Relaxed crystal structures

SrInF5 (C2/c), relaxed in r2SCAN:
{"group": "C2/c", "cell": {"a": 4.264, "b": 15.231, "c": 5.497, "beta": 92.7}, "sites": [["Sr", "4e", 0, 0.1726, 0.25], ["In", "4e", 0, 0.4244, 0.25], ["F", "4e", 0, 0.8763, 0.25], ["F", "8f", 0.0095, 0.3139, 0.0044], ["F", "8f", 0.2346, 0.4658, 0.5988]]}

TlSrF5 (C2/c), relaxed in r2SCAN:
{"group": "C2/c", "cell": {"a": 4.326, "b": 15.586, "c": 5.574, "beta": 92.6}, "sites": [["Tl", "4e", 0, 0.0766, 0.25], ["Sr", "4e", 0, 0.3251, 0.25], ["F", "4e", 0, 0.628, 0.25], ["F", "8f", 0.0078, 0.1894, -0.0011], ["F", "8f", 0.2399, 0.0372, 0.604]]}

BaInF5 (C2/c), relaxed in r2SCAN:
{"group": "C2/c", "cell": {"a": 4.47, "b": 15.618, "c": 5.661, "beta": 91.77}, "sites": [["Ba", "4e", 0, 0.1679, 0.25], ["In", "4e", 0, 0.4262, 0.25], ["F", "4e", 0, 0.8791, 0.25], ["F", "8f", 0.0108, 0.3205, 0.0123], ["F", "8f", 0.2295, 0.4718, 0.5882]]}

BaYF5 (C2/c), relaxed in r2SCAN:
{"group": "C2/c", "cell": {"a": 4.424, "b": 16.165, "c": 5.865, "beta": 92.67}, "sites": [["Ba", "4e", 0, 0.1726, 0.25], ["Y", "4e", 0, 0.4262, 0.25], ["F", "4e", 0, 0.882, 0.25], ["F", "8f", 0.0112, 0.3162, 0.011], ["F", "8f", 0.227, 0.4655, 0.5934]]}

CaInF5 (C2/c), relaxed in r2SCAN:
{"group": "C2/c", "cell": {"a": 4.138, "b": 14.87, "c": 5.375, "beta": 93.69}, "sites": [["Ca", "4e", 0, 0.1768, 0.25], ["In", "4e", 0, 0.4231, 0.25], ["F", "4e", 0, 0.8738, 0.25], ["F", "8f", 0.0049, 0.3085, -0.0014], ["F", "8f", 0.2392, 0.4611, 0.6067]]}

Na3InF6 (P21/c), relaxed in r2SCAN:
{"group": "P2_1/n", "cell": {"a": 5.59, "b": 5.843, "c": 8.134, "beta": 91.48}, "sites": [["In", "2a", 0, 0, 0], ["Na", "2d", 0, 0, 0.5], ["Na", "4e", 0.5192, 0.9401, 0.2375], ["F", "4e", 0.134, 0.0744, 0.2356], ["F", "4e", 0.6945, 0.1804, 0.0555], ["F", "4e", 0.1752, 0.2909, 0.9155]]}
